Relaxed structures from a DFT study of the (22-43) twin boundary in WC-type WC

They can include metastable forms and reference structures, such as a clean host or a free molecule. Learned potentials proposed many of the starting structures, and made any amorphous part.

One form of the boundary (42 C and 42 W atoms), relaxed in r2SCAN:
84
Lattice="5.0449 0 0 -2.5224 7.1591 0 0 0 24.9701" pbc="T T T"
W 2.209 6.174 0.098
C 3.891 1.026 0.393
W -0.314 3.041 0.681
C -1.152 5.048 0.971
W -0.317 7.064 1.249
C 1.376 1.912 1.552
W 2.201 3.915 1.816
C 1.366 5.936 2.094
W 4.726 0.806 2.42
C 3.881 2.784 2.724
W -0.323 4.814 2.992
C -1.132 6.814 3.289
W 2.216 1.645 3.561
C 1.324 3.678 3.819
W 2.218 5.719 4.045
C 3.901 0.602 4.394
W -0.407 2.604 4.794
C -1.287 4.655 4.935
W -0.132 6.529 5.303
C 1.352 1.398 5.648
W 2.071 3.393 5.748
C 1.053 0.385 6.597
W 2.825 5.515 6.892
C 3.695 3.384 7.119
W 2.82 1.381 7.434
C 1.123 6.546 7.668
W 0.31 4.502 7.911
C 1.205 2.543 8.307
W 0.282 0.54 8.573
C -1.361 5.666 8.847
W 2.844 3.652 9.131
C 3.676 1.628 9.423
W 0.309 6.777 9.697
C 1.14 4.769 9.963
W 0.325 2.768 10.273
C 1.16 0.756 10.578
W 2.834 5.895 10.855
C 3.671 3.892 11.145
W 2.836 1.867 11.439
C 1.152 7.018 11.723
W 0.31 5.009 12.005
C 1.158 3.002 12.293
W 0.313 0.985 12.583
C -1.369 6.133 12.878
W 2.836 4.119 13.166
C 3.674 2.112 13.456
W 2.839 0.095 13.734
C 1.147 5.247 14.037
W 0.321 3.244 14.301
C 1.156 1.224 14.579
W -2.203 6.353 14.905
C -1.358 4.375 15.209
W 2.846 2.345 15.477
C 3.654 0.345 15.775
W 0.307 5.515 16.046
C 1.198 3.481 16.304
W 0.304 1.441 16.53
C -1.379 6.557 16.88
W 2.929 4.555 17.279
C 3.81 2.504 17.42
W 2.655 0.63 17.788
C 1.171 5.761 18.133
W 0.452 3.766 18.233
C 1.47 6.775 19.082
W -0.303 1.644 19.377
C -1.173 3.775 19.604
W -0.298 5.778 19.919
C 1.4 0.613 20.153
W 2.213 2.657 20.396
C 1.317 4.616 20.792
W 2.24 6.619 21.058
C 3.883 1.493 21.332
W -0.322 3.507 21.617
C -1.153 5.531 21.908
W 2.213 0.383 22.182
C 1.382 2.39 22.449
W 2.198 4.391 22.758
C 1.362 6.404 23.064
W -0.312 1.264 23.34
C -1.149 3.267 23.63
W -0.313 5.292 23.924
C 1.37 0.141 24.208
W 2.213 2.15 24.49
C 1.365 4.157 24.778

One form of the boundary (42 C and 42 W atoms), relaxed in r2SCAN:
84
Lattice="5.0449 0 0 -2.5224 7.1591 0 0 0 24.8963" pbc="T T T"
C 3.835 3.012 0.101
W -0.361 5.018 0.383
C -1.204 7.027 0.673
W 2.157 1.881 0.958
C 1.32 3.899 1.248
W 2.157 5.91 1.531
C 3.834 0.761 1.825
W -0.375 2.774 2.12
C -1.204 4.779 2.414
W -0.364 6.785 2.692
C 1.322 1.633 2.982
W 2.157 3.66 3.26
C 1.311 5.675 3.524
W 4.691 0.549 3.83
C 3.788 2.543 4.114
W -0.346 4.515 4.443
C -1.184 6.542 4.764
W 2.159 1.378 4.968
C 1.332 3.375 5.277
W 2.137 5.501 5.483
C 3.833 0.347 5.867
W 3.038 3.417 6.595
C 3.799 1.482 6.707
W -0.163 6.206 6.776
C 1.308 4.662 7.419
W 0.472 2.614 7.543
C 1.216 0.58 7.885
W 2.818 5.737 8.342
C -1.288 3.672 8.538
W 2.893 1.619 8.764
C 1.202 6.828 9.173
W 0.366 4.813 9.372
C 1.215 2.787 9.617
W 0.372 0.797 9.934
C -1.318 5.927 10.267
W 2.892 3.899 10.532
C 3.723 1.899 10.799
W 0.369 7.053 11.113
C 1.205 5.035 11.394
W 0.366 3.03 11.669
C 1.199 1.023 11.962
W -2.156 6.159 12.264
C -1.313 4.147 12.549
W 2.884 2.141 12.832
C 3.726 0.133 13.121
W 0.366 5.278 13.406
C 1.203 3.26 13.696
W 0.365 1.25 13.979
C -1.312 6.398 14.274
W 2.898 4.385 14.568
C 3.727 2.38 14.862
W 2.886 0.374 15.14
C 1.201 5.526 15.43
W 0.365 3.499 15.708
C 1.211 1.484 15.972
W -2.168 6.61 16.278
C -1.266 4.616 16.562
W 2.868 2.644 16.891
C 3.706 0.618 17.212
W 0.363 5.782 17.416
C 1.191 3.784 17.725
W 0.386 1.659 17.931
C -1.311 6.812 18.315
W -0.515 3.742 19.043
W 2.686 0.953 19.224
C -1.276 5.677 19.155
C 1.215 2.497 19.867
W 2.051 4.545 19.991
C 1.306 6.579 20.333
W -0.295 1.422 20.79
C 3.81 3.488 20.986
W -0.37 5.54 21.212
C 1.321 0.331 21.621
W 2.157 2.346 21.82
C 1.308 4.372 22.065
W 2.151 6.362 22.382
C 3.84 1.232 22.715
W -0.369 3.26 22.98
C -1.201 5.261 23.247
W 2.153 0.106 23.561
C 1.317 2.124 23.842
W 2.156 4.129 24.117
C 1.324 6.136 24.411
W 4.678 1 24.712

One form of the boundary (42 C and 42 W atoms), relaxed in r2SCAN:
84
Lattice="5.0449 0 0 -2.5224 7.1591 0 0 0 25.0649" pbc="T T T"
C 3.787 0.811 0.151
W -0.412 2.824 0.437
C -1.252 4.83 0.729
W -0.415 6.843 1.009
C 1.273 1.703 1.299
W 2.107 3.709 1.583
C 1.264 5.721 1.864
W 4.627 0.58 2.17
C 3.807 2.574 2.474
W -0.419 4.593 2.754
C -1.235 6.604 3.041
W 2.111 1.47 3.318
C 1.244 3.447 3.614
W 2.108 5.491 3.867
C 3.816 0.401 4.137
W -0.456 2.344 4.513
C -1.319 4.414 4.77
W -0.3 6.367 4.986
C 1.304 1.338 5.36
W 2.132 3.302 5.588
C 1.187 5.121 5.767
C 1.305 0.418 6.444
W 2.863 5.721 6.727
W 2.94 1.485 7.247
W 0.417 4.79 7.726
C 1.327 6.781 7.709
C 1.31 2.804 7.953
W 0.425 0.74 8.396
C -1.257 5.866 8.689
W 2.935 3.87 8.9
C 3.781 1.864 9.203
W 0.412 6.99 9.555
C 1.265 4.971 9.779
W 0.42 2.994 10.043
C 1.258 0.987 10.389
W -2.101 6.108 10.673
C -1.271 4.096 10.94
W 2.936 2.094 11.242
C 3.776 0.083 11.539
W 0.412 5.22 11.817
C 1.252 3.215 12.095
W 0.415 1.207 12.387
C -1.264 6.348 12.683
W 2.935 4.335 12.97
C 3.774 2.329 13.261
W 2.938 0.316 13.541
C 1.249 5.456 13.832
W 0.416 3.45 14.116
C 1.259 1.439 14.396
W -2.104 6.579 14.702
C -1.284 4.586 15.007
W 2.942 2.566 15.287
C 3.757 0.555 15.574
W 0.411 5.689 15.85
C 1.279 3.712 16.147
W 0.415 1.668 16.399
C -1.293 6.758 16.67
W 2.978 4.815 17.045
C 3.841 2.745 17.302
W 2.822 0.792 17.518
C 1.218 5.821 17.892
W 0.391 3.858 18.12
C 1.336 2.038 18.3
C 1.218 6.741 18.976
W -0.34 1.438 19.259
W -0.418 5.675 19.78
C 1.196 0.379 20.241
W 2.106 2.369 20.258
C 1.212 4.355 20.485
W 2.098 6.419 20.928
C 3.779 1.293 21.222
W -0.412 3.289 21.433
C -1.258 5.295 21.735
W 2.11 0.169 22.088
C 1.258 2.189 22.311
W 2.103 4.165 22.576
C 1.264 6.172 22.922
W 4.623 1.051 23.205
C 3.793 3.063 23.473
W -0.413 5.065 23.774
C -1.253 7.076 24.071
W 2.11 1.939 24.349
C 1.27 3.945 24.627
W 2.107 5.952 24.92

The cleaved cell (42 C and 42 W atoms), relaxed in r2SCAN:
84
Lattice="5.0449 0 0 -2.5224 7.1591 0 0 0 37.9701" pbc="T T F"
C 1.436 0.013 7.001
W 2.858 5.502 7.212
C 3.611 3.563 7.393
W 2.74 1.446 7.711
C 1.195 6.565 8.038
W 0.279 4.486 8.28
C 1.174 2.531 8.63
W 0.309 0.529 8.851
C -1.388 5.654 9.153
W 2.824 3.655 9.431
C 3.649 1.638 9.684
W 0.299 6.792 9.989
C 1.12 4.776 10.287
W 0.309 2.76 10.579
C 1.137 0.757 10.869
W 2.813 5.894 11.161
C 3.654 3.901 11.452
W 2.821 1.872 11.737
C 1.134 7.025 12.018
W 0.294 5.011 12.305
C 1.143 3.004 12.596
W 0.297 0.986 12.883
C -1.385 6.137 13.18
W 2.821 4.122 13.467
C 3.658 2.113 13.755
W 2.824 0.098 14.033
C 1.132 5.249 14.337
W 0.306 3.245 14.603
C 1.14 1.225 14.88
W -2.218 6.355 15.206
C -1.373 4.376 15.509
W 2.831 2.346 15.779
C 3.639 0.347 16.076
W 0.293 5.518 16.347
C 1.185 3.483 16.602
W 0.29 1.443 16.831
C -1.392 6.56 17.178
W 2.916 4.558 17.576
C 3.794 2.506 17.723
W 2.641 0.632 18.096
C 1.161 5.763 18.434
W 0.44 3.769 18.531
C 1.467 6.776 19.381
W -0.302 1.643 19.678
C -1.174 3.773 19.909
W -0.297 5.777 20.223
C 1.401 0.613 20.449
W 2.212 2.656 20.698
C 1.316 4.616 21.095
W 2.24 6.618 21.359
C 3.884 1.492 21.632
W -0.32 3.506 21.919
C -1.153 5.53 22.211
W 2.215 0.38 22.483
C 1.384 2.39 22.748
W 2.2 4.39 23.062
C 1.365 6.404 23.365
W -0.31 1.26 23.64
C -1.146 3.266 23.932
W -0.311 5.289 24.228
C 1.372 0.139 24.507
W 2.215 2.148 24.791
C 1.372 4.16 25.082
W 2.212 6.171 25.374
C 3.891 1.025 25.659
W -0.305 3.04 25.95
C -1.147 5.05 26.246
W -0.307 7.054 26.516
C 1.379 1.923 26.805
W 2.214 3.926 27.098
C 1.377 5.927 27.392
W 4.725 0.789 27.677
C 3.915 2.799 27.978
W -0.314 4.811 28.286
C -1.135 6.817 28.572
W 2.218 1.682 28.796
C 1.388 3.713 29.158
W 2.19 5.726 29.41
C 3.87 0.554 29.635
W -0.356 2.552 30.001
C -1.196 4.68 30.302
W -0.297 6.662 30.479
C 1.431 1.489 30.835
W 2.294 3.31 30.969
